Relaxed structures: I-4 Hg2GeSe4(001) on I-42d CdGeAs2(100)

2 cells of Hg2GeSe4(001) on 1 of CdGeAs2(100), with [100] along [010]; the film is strained by +4.0% and −1.7% in the plane and −1.0% along its normal. The learned potential PET-MAD placed the film on the substrate, for up to three pairs of terminations. DFT then relaxed up to 6 Å on each side of the interface, with the rest of the substrate held and the rest of the film rigid, and the same atoms of each slab alone.

The interface (32 As, 16 Cd, 24 Ge, 16 Hg and 32 Se atoms), relaxed in r2SCAN+rVV10:
120
Lattice="5.96 0 0 0 11.2657 0 0 0 60.48" pbc="T T F"
Ge 2.378 1.925 7.495
Cd 3.03 8.522 8.841
As 4.957 6.931 9.064
As 2.223 3.547 9.22
As 3.95 1.732 9.378
As 1.205 10.197 9.386
Cd 0.104 2.871 10.725
Cd 3.168 5.803 10.68
Ge 5.889 8.477 10.699
Ge 2.9 0.016 10.827
As 4.443 9.884 12.098
As 1.324 7.047 12.186
As 1.615 1.415 12.319
As 4.479 4.24 12.377
Cd 0 0 13.727
Ge 2.98 2.816 13.727
Ge 0 5.633 13.727
Cd 2.98 8.449 13.727
As 1.49 4.225 15.046
As 4.299 1.408 15.217
As 4.641 7.041 15.217
As 1.49 9.857 15.388
Ge 2.98 0 16.707
Cd 0 2.816 16.707
Cd 2.98 5.633 16.707
Ge 0 8.449 16.707
As 4.47 9.857 18.026
As 1.661 1.408 18.197
As 1.319 7.041 18.197
As 4.47 4.225 18.368
Cd 0 0 19.687
Ge 2.98 2.816 19.687
Ge 0 5.633 19.687
Cd 2.98 8.449 19.687
As 1.49 4.225 21.006
As 4.299 1.408 21.177
As 4.641 7.041 21.177
As 1.49 9.857 21.348
Ge 2.98 0 22.667
Cd 0 2.816 22.667
Cd 2.98 5.633 22.667
Ge 0 8.449 22.667
As 4.47 9.857 23.986
As 1.661 1.408 24.157
As 1.319 7.041 24.157
As 4.47 4.225 24.328
Cd 0 0 25.647
Ge 2.98 2.816 25.647
Ge 0 5.633 25.647
Cd 2.98 8.449 25.647
As 1.515 4.255 26.979
As 4.672 7.063 27.121
As 4.279 1.394 27.158
As 1.439 9.805 27.256
Cd 0.055 2.783 28.592
Cd 2.853 5.866 28.613
Ge 2.952 11.15 28.573
Ge 5.947 8.445 28.675
As 1.534 1.163 30.043
As 4.146 9.52 29.968
As 4.589 4.472 30.08
As 1.54 7.406 30.324
Hg 3.194 2.687 31.137
Cd 5.901 10.865 31.328
Ge 0.023 5.827 31.385
Se 1.324 4.252 32.939
Se 4.584 7.23 32.922
Se 1.59 9.525 33.005
Se 4.662 1.332 33.129
Ge 5.929 2.848 34.413
Ge 0.081 8.437 34.449
Hg 3.038 5.717 34.513
Hg 2.775 11.231 34.592
Se 4.423 3.92 35.905
Se 4.516 9.51 35.924
Se 1.508 1.856 35.952
Se 1.514 7.322 35.984
Hg 0.01 0.019 37.274
Hg 5.933 5.612 37.334
Se 4.149 1.503 38.567
Se 1.841 4.167 38.559
Se 4.149 7.136 38.567
Se 1.841 9.8 38.559
Ge 2.991 0.017 40.031
Ge 2.991 5.65 40.031
Hg 0.016 2.839 40.065
Hg 0.016 8.472 40.065
Se 1.482 1.098 41.517
Se 4.502 4.571 41.517
Se 1.482 6.731 41.517
Se 4.502 10.204 41.517
Hg 2.992 2.836 42.89
Hg 2.992 8.468 42.89
Se 4.821 1.35 44.17
Se 1.169 4.32 44.178
Se 4.821 6.983 44.17
Se 1.169 9.953 44.178
Ge 0.011 2.833 45.641
Ge 0.011 8.466 45.641
Hg 2.996 0.023 45.676
Hg 2.996 5.655 45.676
Se 1.521 1.754 47.128
Se 4.462 3.914 47.128
Se 1.521 7.387 47.128
Se 4.462 9.547 47.128
Hg 0.012 0.019 48.501
Hg 0.012 5.652 48.501
Se 4.198 1.546 49.764
Se 1.783 4.119 49.766
Se 4.075 7.062 49.777
Se 1.91 9.866 49.77
Hg 0.013 8.466 51.008
Ge 2.957 0.204 51.264
Ge 3.026 5.455 51.267
Hg 0.009 2.827 51.488
Se 1.374 6.619 52.699
Se 4.609 10.305 52.697
Se 1.586 1.194 52.823
Se 4.398 4.464 52.824
Hg 2.992 8.46 52.966

The strained slab of I-4 Hg2GeSe4(001) alone (8 Ge, 16 Hg and 32 Se atoms), relaxed in r2SCAN+rVV10:
56
Lattice="5.96 0 0 0 11.2657 0 0 0 33.6" pbc="T T F"
Hg 2.979 2.814 6.742
Se 4.779 7.087 6.743
Se 1.187 9.825 6.752
Se 4.879 1.238 6.905
Se 1.083 4.394 6.904
Ge 0.001 8.453 8.218
Ge 0.005 2.816 8.388
Hg 3.119 6.107 8.408
Hg 2.856 10.815 8.407
Se 1.573 1.713 9.774
Se 4.394 3.919 9.768
Se 1.421 7.407 9.867
Se 4.537 9.491 9.87
Hg 0.031 0.049 11.192
Hg 5.924 5.578 11.193
Se 4.139 1.485 12.46
Se 1.831 4.148 12.451
Se 4.139 7.118 12.46
Se 1.831 9.781 12.451
Ge 2.982 5.631 13.923
Ge 2.982 11.264 13.923
Hg 0.006 2.821 13.958
Hg 0.006 8.453 13.958
Se 1.473 1.08 15.41
Se 4.492 4.552 15.41
Se 1.473 6.713 15.41
Se 4.492 10.185 15.41
Hg 2.982 2.817 16.783
Hg 2.982 8.45 16.783
Se 4.811 1.332 18.062
Se 1.159 4.301 18.071
Se 4.811 6.965 18.062
Se 1.159 9.934 18.071
Ge 0.002 2.815 19.534
Ge 0.002 8.448 19.534
Hg 2.986 0.004 19.569
Hg 2.986 5.637 19.569
Se 1.512 1.736 21.021
Se 4.453 3.896 21.021
Se 1.512 7.369 21.021
Se 4.453 9.529 21.021
Hg 0.002 0.001 22.394
Hg 0.002 5.633 22.394
Se 4.189 1.527 23.657
Se 1.774 4.101 23.658
Se 4.065 7.044 23.67
Se 1.9 9.848 23.663
Hg 0.003 8.448 24.9
Ge 2.947 0.185 25.157
Ge 3.016 5.437 25.16
Hg 0 2.809 25.381
Se 1.364 6.601 26.591
Se 4.599 10.287 26.589
Se 1.576 1.176 26.715
Se 4.388 4.446 26.716
Hg 2.983 8.442 26.858

The interface (32 As, 16 Cd, 24 Ge, 16 Hg and 32 Se atoms), relaxed in r2SCAN+rVV10:
120
Lattice="5.96 0 0 0 11.2657 0 0 0 60.48" pbc="T T F"
As 4.866 0.452 7.366
As 0.744 10.051 7.574
Ge 2.952 11.015 8.92
Ge 5.455 8.421 9.023
Cd 5.536 2.296 9.102
Cd 3.569 6.512 9.21
As 1.783 1.492 10.239
As 1.208 7.091 10.245
As 4.446 4.28 10.459
As 4.308 9.88 10.585
Cd 0.122 0.12 11.83
Ge 2.983 2.848 11.843
Ge 0.046 5.62 11.818
Cd 2.813 8.306 11.953
As 1.49 4.225 13.175
As 4.299 1.408 13.346
As 4.641 7.041 13.346
As 1.49 9.857 13.517
Ge 2.98 0 14.836
Cd 0 2.816 14.836
Cd 2.98 5.633 14.836
Ge 0 8.449 14.836
As 4.47 9.857 16.155
As 1.661 1.408 16.326
As 1.319 7.041 16.326
As 4.47 4.225 16.497
Cd 0 0 17.816
Ge 2.98 2.816 17.816
Ge 0 5.633 17.816
Cd 2.98 8.449 17.816
As 1.49 4.225 19.135
As 4.299 1.408 19.306
As 4.641 7.041 19.306
As 1.49 9.857 19.477
Ge 2.98 0 20.796
Cd 0 2.816 20.796
Cd 2.98 5.633 20.796
Ge 0 8.449 20.796
As 4.47 9.857 22.115
As 1.661 1.408 22.286
As 1.319 7.041 22.286
As 4.47 4.225 22.457
Cd 0 0 23.776
Ge 2.98 2.816 23.776
Ge 0 5.633 23.776
Cd 2.98 8.449 23.776
As 1.49 4.225 25.095
As 4.299 1.408 25.266
As 4.641 7.041 25.266
As 1.49 9.857 25.437
Cd 2.889 5.731 26.67
Ge 5.896 8.53 26.747
Ge 2.972 0.003 26.772
Cd 0.17 2.627 26.828
As 4.347 4.16 28.113
As 4.727 10.182 28.144
As 1.21 7.032 28.216
As 1.608 1.079 28.459
Cd 2.952 8.656 29.172
Ge 5.814 5.456 29.535
Ge 3.087 2.659 29.587
As 1.225 3.876 30.758
As 4.873 7.125 31.174
Cd 4.957 2.286 31.417
Hg 2.854 5.645 31.572
Se 3.612 9.728 32.92
Se 0.48 0.741 33.015
Se 0.244 6.702 33.179
Se 3.71 3.73 33.461
Ge 4.877 10.935 34.454
Hg 1.61 2.372 34.732
Ge 4.917 5.299 34.671
Hg 2.171 8.547 34.696
Se 3.43 0.759 36.025
Se 3.32 6.464 36.017
Se 0.359 9.882 36.062
Se 0.509 4.289 36.174
Hg 4.865 2.488 37.425
Hg 4.862 8.109 37.446
Se 0.771 1.044 38.693
Se 3.079 4.014 38.701
Se 0.771 6.677 38.693
Se 3.079 9.646 38.701
Ge 1.921 2.527 40.165
Hg 4.906 5.349 40.199
Ge 1.921 8.16 40.165
Hg 4.906 10.982 40.199
Se 3.432 1.448 41.651
Se 0.412 3.608 41.651
Se 3.432 7.081 41.651
Se 0.412 9.241 41.651
Hg 1.922 5.346 43.024
Hg 1.922 10.979 43.024
Se 0.099 1.197 44.312
Se 3.751 3.861 44.303
Se 0.099 6.83 44.312
Se 3.751 9.494 44.303
Hg 1.926 2.533 45.81
Ge 4.901 5.344 45.775
Hg 1.926 8.166 45.81
Ge 4.901 10.976 45.775
Se 3.392 0.792 47.262
Se 0.452 4.265 47.262
Se 3.392 6.425 47.262
Se 0.452 9.898 47.262
Hg 4.902 2.529 48.635
Hg 4.902 8.162 48.635
Se 0.84 1.111 49.904
Se 3.128 4.056 49.898
Se 0.713 6.63 49.9
Se 3.005 9.573 49.911
Hg 4.903 10.977 51.142
Ge 1.887 2.714 51.398
Ge 1.956 7.966 51.401
Hg 4.899 5.338 51.622
Se 3.539 1.55 52.831
Se 0.304 9.13 52.833
Se 0.516 3.704 52.957
Se 3.328 6.975 52.958
Hg 1.922 10.971 53.1
